Relaxed structures from a DFT study of the aqueous cleavage of the Zr-O bond of Zr(OH)2F-OZr(OH)3 (a cluster model of ZrO2) by HF with H3O⁺; 3 further explicit waters, its parts already together

They can include metastable forms and fragments. Learned potentials proposed many of the starting structures.

The reactants' complex (2 F, 15 H, 10 O and 2 Zr atoms, charge +1, singlet), relaxed in B3LYP-D4 in a continuum of water:
29
pbc="F F F"
O -0.679 0.752 2.736
Zr 0.965 1.1 1.288
O 1.906 -0.569 1.769
O 1.587 2.716 2.188
O -0.553 0.653 -0.027
Zr -1.557 -1.285 -0.299
O -0.406 -1.137 -2.228
O -2.142 -3.067 -0.833
F -3.11 -0.284 -1.018
F 1.248 0.708 -2.707
O -2.008 -1.195 1.688
O -0.873 2.213 -2.169
O 0.389 -2.303 0.4
O 2.057 1.523 -0.541
H -1.264 -0.035 2.452
H 2.602 -0.732 2.423
H 1.358 3.655 2.133
H -0.196 -1.93 -2.744
H -2.133 -3.948 -1.223
H -0.066 1.785 -2.544
H -2.153 -1.98 2.238
H -0.638 3.145 -2.048
H -0.479 0.661 3.681
H 0.293 -0.429 -2.431
H -0.741 1.311 -0.76
H 0.904 -2.745 -0.294
H 1.04 -1.796 0.954
H 1.769 1.179 -1.478
H 2.878 2.034 -0.605

The products' complex (2 F, 15 H, 10 O and 2 Zr atoms, charge +1, singlet), relaxed in B3LYP-D4 in a continuum of water:
29
pbc="F F F"
O 2.251 0.591 -2.781
Zr 0.879 -0.52 -1.897
O 1.269 -2.297 -2.584
O 1.665 -0.719 0.006
O -0.055 1.419 -1.127
Zr -0.853 0.403 2.761
O -0.035 -1.58 1.877
O -1.623 0.594 0.797
F -2.345 -0.712 3.436
F 0.383 -0.045 4.279
O -1.417 2.153 3.382
O -1.133 -1.149 -1.06
O 1.064 1.147 1.765
O -0.512 -0.081 -3.691
H 2.403 1.541 -2.881
H 1.199 -3.227 -2.827
H 2.543 -1.117 0.115
H 0.605 -1.42 1.125
H -0.463 0.803 -4.09
H -0.653 1.273 -0.329
H -1.677 3.053 3.604
H -0.699 -2.202 1.541
H 0.576 2.114 -0.883
H -1.209 -2.079 -0.797
H -1.447 -0.583 -0.28
H 1.809 1.357 2.349
H 1.414 0.523 1.057
H -2.481 1.04 0.724
H -1.458 -0.281 -3.592

An intermediate (2 F, 15 H, 10 O and 2 Zr atoms, charge +1, singlet), relaxed in B3LYP-D4 in a continuum of water:
29
pbc="F F F"
O -2.311 -2.409 1.474
Zr -1.001 -1.153 0.736
O 0.406 -1.186 2.19
O -2.173 -0.97 -1.242
O 0.6 -0.35 -0.519
Zr 0.712 1.42 -1.706
O 2.41 1.801 -0.265
O -0.465 2.469 -0.079
F 1.165 3.238 -2.36
F 1.892 0.52 -3.015
O 2.259 0.764 2.127
O -0.242 -3.057 -0.355
O -1.087 1.081 -2.54
O -1.835 0.655 1.153
H -2.68 -3.3 1.508
H 0.327 -1.68 3.019
H -2.195 -1.758 -1.808
H 2.801 2.685 -0.184
H -1.046 1.828 0.455
H 1.456 -0.763 -0.32
H 1.601 0.017 2.177
H 2.373 1.398 0.664
H 3.1 0.393 2.433
H 0.634 -3.057 -0.774
H -0.348 -3.922 0.071
H -1.773 1.743 -2.715
H -1.83 -0.218 -1.811
H 0.04 2.993 0.563
H -2.789 0.819 1.121

An intermediate (2 F, 15 H, 10 O and 2 Zr atoms, charge +1, singlet), relaxed in B3LYP-D4 in a continuum of water:
29
pbc="F F F"
O -0.187 1.559 -2.156
Zr 0.854 0.229 -1.053
O 1.413 1.348 0.54
O 2.016 -1.614 -0.252
O -0.653 -0.629 -0.229
Zr -1.301 -1.378 1.543
O -2.934 0.108 1.076
O -0.129 0.382 2.406
F -2.339 -2.922 0.843
F 0.396 -2.468 1.757
O -2.598 1.905 -0.852
O 1.059 -1.046 -2.949
O -2.06 -1.426 3.405
O 2.989 0.76 -1.836
H 0.145 2.27 -2.722
H 2.22 1.861 0.687
H 2.958 -1.543 -0.032
H -2.805 0.806 0.364
H 0.218 0.363 3.31
H -2.629 2.816 -0.522
H 3.678 1.069 -1.225
H -3.513 0.476 1.761
H -1.734 1.831 -1.333
H 1.276 -1.989 -2.861
H 0.361 -0.981 -3.622
H -2.253 -0.804 4.117
H 1.564 -2.017 0.526
H 0.551 0.824 1.812
H 3.435 0.211 -2.501

An intermediate (2 F, 15 H, 10 O and 2 Zr atoms, charge +1, singlet), relaxed in B3LYP-D4 in a continuum of water:
29
pbc="F F F"
O 1.746 -1.832 0.674
Zr -0.043 -2.037 -0.278
O -1.105 -2.937 1.089
O -2 -1.499 -1.359
O -0.647 0.054 0.935
Zr 0.808 2.02 1.21
O 2.514 0.626 0.697
O 0.337 1.974 -0.832
F -0.872 2.914 1.788
F 0.986 1.055 2.954
O -2.242 1.131 -0.91
O 0.354 -3.494 -1.546
O 2.003 3.529 1.318
O 0.616 -0.442 -1.697
H 1.918 -2.246 1.533
H -1.871 -2.958 1.674
H -2.791 -1.988 -1.081
H 2.969 0.801 -0.142
H 0.73 2.653 -1.402
H -0.958 -0.221 1.816
H -1.416 1.654 -1.066
H 2.271 -0.362 0.692
H -1.446 0.413 0.458
H -2.972 1.76 -0.814
H -0.149 -4.294 -1.756
H 2.647 4.238 1.425
H -2.238 -0.536 -1.334
H 0.532 0.538 -1.426
H 0.319 -0.515 -2.618
